Relaxed surfaces of C9Zr12Bi6Au4 (P-31m)

Miller indices refer to the conventional cell with roughly a = 5.9 Å, c = 18.8 Å. A slab's termination, or an adsorbate's site, needn't be the most stable one. Unless it was free, the lattice is the bulk crystal's, which may come from another functional.

A (0001) slab with F added as an adsorbate (Au12Bi18C27FZr36), relaxed in r2SCAN with the first 39 atoms held:
94
Lattice="0 10.054 0 -8.7071 5.027 0 0 0 31.379" pbc="T T F"
Au 0 0 6.302
Au -4.35 2.519 6.323
Au -1.448 2.508 6.323
Au -5.811 5.027 6.323
Au -2.902 5.027 6.302
Au -0.006 5.027 6.323
Au -7.253 7.546 6.323
Au -4.35 7.535 6.323
Au -1.448 7.546 6.323
Au -5.805 10.054 6.302
Au -2.909 10.054 6.323
Au -7.253 12.562 6.323
Bi -1.934 3.349 9.596
Bi -4.84 5.027 9.596
Bi -7.738 6.705 9.596
Bi -1.934 6.705 9.596
Bi -4.836 8.376 9.596
Bi -7.742 10.054 9.596
Bi -1.937 10.054 9.596
Bi -4.836 11.732 9.596
Bi -7.738 13.403 9.596
Zr 0 0 12.17
Zr -2.902 1.676 12.17
Zr -5.805 3.351 12.17
Zr 0 3.351 12.17
Zr -2.902 5.027 12.17
Zr -5.805 6.703 12.17
Zr 0 6.703 12.17
Zr -2.902 8.378 12.17
Zr -5.805 10.054 12.17
C -0.967 1.675 13.334
C -3.87 3.352 13.334
C -6.772 5.027 13.334
C -0.968 5.027 13.334
C -3.87 6.702 13.334
C -6.772 8.379 13.334
C -0.967 8.379 13.334
C -3.87 10.054 13.334
C -6.772 11.729 13.334
Zr -1.935 3.351 14.8
Zr -4.836 5.027 14.8
Zr -7.74 6.704 14.8
Zr -1.936 6.701 14.8
Zr -4.837 8.378 14.804
Zr -7.74 10.052 14.8
Zr -1.936 10.055 14.8
Zr -4.835 11.729 14.8
Zr -7.739 13.405 14.798
C -0.001 0.001 16.11
C -2.902 1.675 16.114
C -5.803 3.351 16.11
C 0 3.351 16.114
C -2.902 5.027 16.114
C -5.804 6.703 16.11
C -0.001 6.701 16.11
C -2.903 8.378 16.11
C -5.804 10.053 16.11
Zr -0.969 1.678 17.422
Zr -3.866 3.351 17.422
Zr -6.769 5.032 17.408
Zr -0.969 5.024 17.422
Zr -3.868 6.7 17.427
Zr -6.775 8.378 17.427
Zr -0.973 8.378 17.409
Zr -3.868 10.056 17.427
Zr -6.769 11.725 17.409
C -1.934 3.351 18.906
C -4.832 5.031 18.888
C -7.739 6.709 18.888
C -1.941 6.7 18.888
C -4.837 8.378 18.894
C -7.738 10.047 18.888
C -1.941 10.056 18.888
C -4.832 11.725 18.888
C -7.739 13.405 18.869
Zr -8.704 11.735 20.018
Zr -5.811 13.405 20.018
Zr -8.704 15.075 20.018
Zr -2.897 1.685 20.078
Zr -0.011 3.351 20.078
Zr -2.896 5.017 20.078
Zr -5.806 6.699 20.052
Zr -2.898 8.378 20.052
Zr -5.806 10.057 20.052
Bi -6.776 5.019 22.579
Bi -3.859 6.683 22.621
Bi -6.791 8.378 22.62
Bi -0.962 8.376 22.58
Bi -3.858 10.075 22.621
Bi -6.777 11.735 22.58
Bi -0.935 1.621 22.672
Bi -3.931 3.351 22.671
Bi -0.937 5.076 22.673
F -1.938 3.34 24.194

A (0001) slab with F added as an adsorbate (Au12Bi18C27FZr36), relaxed in r2SCAN with the first 39 atoms held:
94
Lattice="0 10.054 0 -8.7071 5.027 0 0 0 31.379" pbc="T T F"
Au 0 0 6.302
Au -4.35 2.519 6.323
Au -1.448 2.508 6.323
Au -5.811 5.027 6.323
Au -2.902 5.027 6.302
Au -0.006 5.027 6.323
Au -7.253 7.546 6.323
Au -4.35 7.535 6.323
Au -1.448 7.546 6.323
Au -5.805 10.054 6.302
Au -2.909 10.054 6.323
Au -7.253 12.562 6.323
Bi -1.934 3.349 9.596
Bi -4.84 5.027 9.596
Bi -7.738 6.705 9.596
Bi -1.934 6.705 9.596
Bi -4.836 8.376 9.596
Bi -7.742 10.054 9.596
Bi -1.937 10.054 9.596
Bi -4.836 11.732 9.596
Bi -7.738 13.403 9.596
Zr 0 0 12.17
Zr -2.902 1.676 12.17
Zr -5.805 3.351 12.17
Zr 0 3.351 12.17
Zr -2.902 5.027 12.17
Zr -5.805 6.703 12.17
Zr 0 6.703 12.17
Zr -2.902 8.378 12.17
Zr -5.805 10.054 12.17
C -0.967 1.675 13.334
C -3.87 3.352 13.334
C -6.772 5.027 13.334
C -0.968 5.027 13.334
C -3.87 6.702 13.334
C -6.772 8.379 13.334
C -0.967 8.379 13.334
C -3.87 10.054 13.334
C -6.772 11.729 13.334
Zr -1.934 3.35 14.8
Zr -4.838 5.027 14.8
Zr -7.74 6.703 14.8
Zr -1.934 6.704 14.8
Zr -4.837 8.378 14.799
Zr -7.74 10.054 14.799
Zr -1.935 10.054 14.8
Zr -4.837 11.73 14.799
Zr -7.74 13.406 14.8
C 0 0 16.113
C -2.902 1.675 16.111
C -5.806 3.351 16.111
C 0.001 3.351 16.111
C -2.902 5.027 16.108
C -5.806 6.703 16.111
C 0.001 6.703 16.111
C -2.902 8.379 16.111
C -5.805 10.054 16.115
Zr -0.965 1.672 17.422
Zr -3.869 3.352 17.417
Zr -6.776 5.027 17.422
Zr -0.968 5.027 17.417
Zr -3.869 6.702 17.417
Zr -6.772 8.378 17.417
Zr -0.965 8.382 17.422
Zr -3.869 10.054 17.417
Zr -6.772 11.73 17.417
C -1.936 3.354 18.88
C -4.835 5.027 18.88
C -7.742 6.698 18.896
C -1.936 6.7 18.88
C -4.837 8.378 18.892
C -7.74 10.054 18.892
C -1.929 10.054 18.896
C -4.837 11.73 18.892
C -7.742 13.41 18.896
Zr -2.899 1.675 20.041
Zr -0.001 3.348 20.041
Zr -5.807 3.354 20.041
Zr -2.902 5.027 20.048
Zr -5.807 6.7 20.041
Zr -0.001 6.706 20.041
Zr -2.899 8.379 20.041
Zr 0 0 20.096
Zr -5.805 10.054 20.056
Bi -3.874 3.344 22.591
Bi -0.959 5.027 22.591
Bi -3.874 6.71 22.591
Bi -6.789 8.349 22.606
Bi -3.836 10.054 22.606
Bi -6.789 11.759 22.606
Bi -0.983 1.702 22.689
Bi -6.742 5.027 22.689
Bi -0.983 8.352 22.689
F 0 0 24.327
